Relaxed surfaces of LiBe4B5H24 (P-4)

Miller indices refer to the conventional cell with roughly a = 11.4 Å, c = 5.3 Å. A slab's termination, or an adsorbate's site, needn't be the most stable one. Unless it was free, the lattice is the bulk crystal's, which may come from another functional.

A (101) slab (20 B, 16 Be, 96 H and 4 Li atoms), relaxed in r2SCAN with the first 45 atoms held:
136
Lattice="11.2985 0 0 0 12.6896 0 0 0 24.4567" pbc="T T F"
Be 5.674 3.023 10.343
H 2.868 5.415 10.339
H 1.472 4.019 10.388
H 4.974 5.846 10.423
H 1.218 9.897 10.468
H 7.082 10.127 10.471
Be 11.187 9.452 10.568
H 8.387 11.604 10.604
H 8.431 4.661 10.724
H 2.912 11.313 10.753
Li 0 5.26 10.965
H 10.202 10.398 10.952
Li 5.649 11.604 10.965
H 6.324 4.477 11.123
B 5.715 1.318 11.211
H 6.741 0.697 11.302
H 0.842 7.061 11.254
B 11.106 7.678 11.271
B 5.649 5.495 11.424
H 4.738 0.829 11.708
H 6.424 6.38 11.666
H 10.127 7.106 11.659
H 5.906 2.426 11.755
H 11.283 8.687 11.966
H 10.62 0.404 12.173
H 4.874 5.172 12.283
H 5.812 9.313 12.497
H 10.456 4.44 12.595
H 4.558 10.835 12.607
H 0.423 2.928 12.703
H 1.172 4.741 12.868
H 0.678 11.713 12.879
H 6.561 11.086 12.952
B 0.192 4.092 13.104
B 5.583 10.397 13.057
B 0 12.685 13.077
H 0.769 0.928 13.421
H 4.581 7.806 13.536
H 2.883 0.726 13.942
H 2.595 6.787 13.918
H 8.703 6.76 13.932
Be 5.624 8.695 13.931
H 10.53 12.417 14.035
Be 0.112 2.483 14.131
H 6.943 8.214 14.068
H 10.837 10.22 7.046
H 5.87 6.633 7.113
H 4.593 8.162 7.245
H 10.84 2.128 7.48
H 6.602 8.423 7.61
H 0.387 0.338 7.666
B 5.623 7.741 7.677
H 1.517 1.946 8.021
H 0.729 8.828 7.983
B 0.155 9.877 8.014
B 0.394 1.541 8.075
H 0.945 10.823 8.238
H 4.601 5.136 8.343
Be 5.683 6.052 8.486
H 8.749 4.082 8.81
H 2.62 4.152 8.788
H 2.988 10.713 8.806
H 6.966 5.554 8.852
H 5.44 7.455 8.905
H 10.595 9.816 8.952
H 8.43 10.317 9.041
H 1.34 5.631 9.124
Be 0.109 12.682 9.082
H 7.024 11.708 9.176
H 0.049 1.476 9.296
H 10.09 12.203 9.269
H 6.728 3.209 9.393
Be 3.96 4.705 9.546
H 4.257 12.027 9.502
Be 7.409 4.443 9.591
H 9.845 5.499 9.631
Be 1.688 10.942 9.637
B 2.027 4.801 9.651
B 7.685 10.944 9.825
B 3.648 11.033 9.809
Be 9.608 10.983 9.79
B 9.303 4.447 9.854
H 5.481 1.493 10.011
H 4.371 3.429 10.016
H 1.105 12.215 9.963
H 10.864 8.023 10.104
H 4.314 10.076 10.108
H 9.983 3.548 10.262
H 1.435 8.356 14.099
H 7.178 1.788 14.236
H 8.391 0.237 14.29
H 0.02 4.055 14.336
H 5.398 10.171 14.286
H 10.072 2.147 14.393
H 3.964 2.257 14.512
H 9.591 8.379 14.585
H 6.702 5.836 14.682
Be 7.393 7.048 14.664
Be 3.953 7.311 14.713
B 2.036 7.52 14.726
Be 1.678 0.96 14.877
Be 9.597 0.954 14.95
B 3.58 1.171 14.866
B 9.233 7.282 14.927
B 7.696 1.001 14.989
H 4.415 0.336 15.094
H 4.351 6.016 15.11
H 1.046 2.21 15.159
H 10.827 10.658 15.193
H 5.476 4.158 15.253
Li 5.652 1.94 15.429
H 10.058 6.529 15.368
H 2.859 8.142 15.417
Li 0 8.188 15.395
H 1.392 6.84 15.492
H 4.946 8.382 15.607
Be 11.18 12.096 15.605
H 1.227 12.517 15.589
H 6.965 0.317 15.657
Be 5.633 5.772 15.658
H 8.429 1.629 15.762
H 8.35 7.431 15.801
H 2.89 1.313 15.88
H 10.241 0.374 16.082
H 0.771 9.673 16.37
B 11.054 10.326 16.379
B 5.689 3.963 16.452
H 6.202 7.014 16.464
H 6.734 3.369 16.551
B 5.386 7.933 16.701
H 10.06 9.789 16.778
H 4.725 3.405 16.908
H 5.821 5.038 17.045
H 11.281 11.333 17.047
H 6.072 8.812 17.14
H 4.474 7.546 17.374

A (001) slab (20 B, 16 Be, 96 H and 4 Li atoms), relaxed in r2SCAN with the first 55 atoms held:
136
Lattice="11.2985 0 0 0 11.2985 0 0 0 25.2924" pbc="T T F"
H 5.392 2.883 10.505
H 5.906 8.416 10.505
H 9.826 0.842 10.997
H 1.472 10.456 10.997
H 0.678 4.874 11.053
H 10.62 6.424 11.053
B 2.014 0.192 11.292
H 6.561 4.283 11.273
H 4.738 7.015 11.273
B 9.285 11.106 11.292
H 1.328 1.172 11.377
H 9.971 10.127 11.377
Be 3.913 0.112 11.474
Be 5.624 1.709 11.49
B 5.583 3.621 11.494
B 5.715 7.677 11.494
Be 5.674 9.59 11.49
Be 7.385 11.187 11.474
H 6.943 1.218 11.588
H 4.355 10.081 11.588
H 4.558 4.216 11.695
H 6.741 7.082 11.695
H 4.581 1.097 12.247
H 6.718 10.202 12.247
H 2.595 0.015 12.37
H 8.703 11.283 12.37
H 5.812 2.912 12.486
H 5.486 8.387 12.486
Li 5.649 5.649 12.807
H 2.912 5.486 13.128
H 8.387 5.812 13.128
H 11.283 2.595 13.244
H 0.015 8.703 13.244
H 10.202 4.581 13.367
H 1.097 6.718 13.367
H 7.082 4.558 13.919
H 4.216 6.741 13.919
H 1.218 4.355 14.026
H 10.081 6.943 14.026
Be 11.187 3.913 14.14
B 7.677 5.583 14.12
Be 9.59 5.624 14.124
Be 1.709 5.674 14.124
B 3.621 5.715 14.12
Be 0.112 7.385 14.14
H 10.127 1.328 14.237
H 1.172 9.971 14.237
B 11.106 2.014 14.322
H 4.283 4.738 14.341
H 7.015 6.561 14.341
B 0.192 9.285 14.322
H 6.424 0.678 14.561
H 0.842 1.472 14.617
H 10.456 9.826 14.617
H 4.874 10.62 14.561
H 0.009 2.592 7.43
H 11.29 8.707 7.43
H 10.157 4.58 7.632
H 3.039 5.525 7.585
H 8.259 5.774 7.585
H 1.142 6.718 7.632
H 1.204 4.39 8.217
H 10.095 6.908 8.217
Be 11.191 3.881 8.323
Be 0.108 7.417 8.323
H 10.075 1.361 8.39
H 1.224 9.937 8.39
B 11.085 1.993 8.499
Be 9.628 5.6 8.502
Be 1.671 5.698 8.502
B 0.214 9.305 8.499
H 6.998 4.636 8.589
H 4.301 6.663 8.589
B 7.694 5.616 8.663
B 3.604 5.683 8.663
H 6.443 0.656 8.787
H 0.793 1.406 8.796
H 10.505 9.892 8.796
H 4.856 10.643 8.787
H 4.145 4.645 8.955
H 7.153 6.654 8.955
B 5.649 0 9.403
H 10.891 2.854 9.393
H 0.408 8.445 9.393
H 8.524 5.39 9.562
H 2.774 5.908 9.562
H 10.549 4.952 9.711
Li 5.649 5.649 9.738
H 0.75 6.347 9.711
Li 0 0 10.037
H 4.993 0.783 10.14
H 6.306 10.515 10.14
H 2.866 0.419 10.4
B 0 5.649 10.441
H 8.432 10.879 10.4
H 8.407 5.392 15.107
H 2.891 5.906 15.107
B 5.649 0 15.188
H 10.872 2.87 15.204
H 0.426 8.429 15.204
H 10.522 4.978 15.429
H 0.776 6.321 15.429
Li 0 0 15.853
H 4.968 0.757 15.905
H 6.331 10.541 15.905
H 2.886 0.454 16.153
B 0 5.649 16.168
H 8.412 10.844 16.153
H 5.387 2.838 16.423
H 5.912 8.461 16.423
H 9.762 0.85 16.761
H 0.672 4.867 16.775
H 10.626 6.432 16.775
H 1.537 10.449 16.761
B 2.053 0.203 17.049
B 9.245 11.096 17.049
H 1.335 1.163 17.123
H 6.53 4.332 17.055
H 4.769 6.966 17.055
H 9.964 10.135 17.123
Be 3.989 0.138 17.186
Be 7.31 11.16 17.186
H 6.955 1.215 17.381
B 5.576 3.68 17.354
B 5.723 7.619 17.354
H 4.343 10.083 17.381
Be 5.676 1.808 17.457
Be 5.622 9.491 17.457
H 4.539 4.238 17.554
H 6.759 7.06 17.554
H 2.634 0.058 18.122
H 4.616 1.076 18.063
H 6.683 10.223 18.063
H 8.665 11.24 18.122
H 5.864 2.992 18.376
H 5.435 8.306 18.376
